Crystal record: La3Zn3SiGe2 (R32)

La3Zn3SiGe2 was built from LaZnSi (P-6m2; itself a constructed crystal) by replacing 66.7% of the Si by Ge in an ordered pattern.

Structure relaxed by r2SCAN in a DFT program. Relaxed separately: the hybrid HSE06, PBEsol and the machine-learned potential PET-OMAD-S.

Computing times, on virtual CPUs of a shared AMD EPYC server
Method | k-points | One run
r2SCAN | 6×6×6 | 65 s on 1 CPU
PBEsol | 6×6×6 | 43 s on 1 CPU
r2SCAN+SOC | 6×6×6 | 98 s on 2 CPUs
HSE06 | 6×6×6 | 73 s on 6 CPUs
HSEsol | 6×6×6 | 76 s on 6 CPUs
PET-OMAD-S | n/a | under 1 s on 1 CPU
One run is the wall time to compute the 9-atom cell from scratch, at fixed geometry with those k-points, plus any analysis of its bands, orbitals and charges, which differs between methods.

HSE06 tends to make a metal's bands too wide and its moments too large, so a GGA is often nearer to measurement. The density of states is a broadened average over interpolated bands, and can be 20% or more from the value at the Fermi level itself.

The crystal is trigonal (R32). Its primitive cell in extended XYZ format, in Å:
9
Lattice="4.2481 0 4.4183 -2.124 3.6789 4.4183 -2.124 -3.6789 4.4183" pbc="T T T"
Ge 2.124 1.226 6.625
Ge 0 -2.453 6.63
Si -2.124 1.226 6.627
Zn 2.157 -1.245 6.627
Zn -2.124 -1.189 6.627
Zn -0.033 2.434 6.627
La 4.245 0.002 4.418
La 0.004 0.002 4.418
La 0 -0.004 8.837

Formation energy (eV/atom): r2SCAN gives −0.767, HSE06 gives −0.760, PBEsol gives −0.691, PET-OMAD-S gives −0.671
Volume per atom (Å³): r2SCAN gives 23.02, HSE06 gives 23.11, PBEsol gives 22.19, PET-OMAD-S gives 22.12
Bulk modulus (GPa): HSE06 gives 76, PBEsol gives 79, PET-OMAD-S gives 74
Density of states within 0.4 eV of E_F (states/eV per atom): r2SCAN gives 0.58, HSE06 gives 0.50, PBEsol gives 0.66
Shear modulus (GPa): HSE06 gives 61, PBEsol gives 60, PET-OMAD-S gives 46
Debye temperature from elasticity (K): HSE06 gives 359, PBEsol gives 353, PET-OMAD-S gives 310

It has no band gap in r2SCAN, and the states at the Fermi level are mainly La d. It has none in HSE06 or HSEsol either.

At 0 K, r2SCAN finds no imaginary vibration at the zone centre.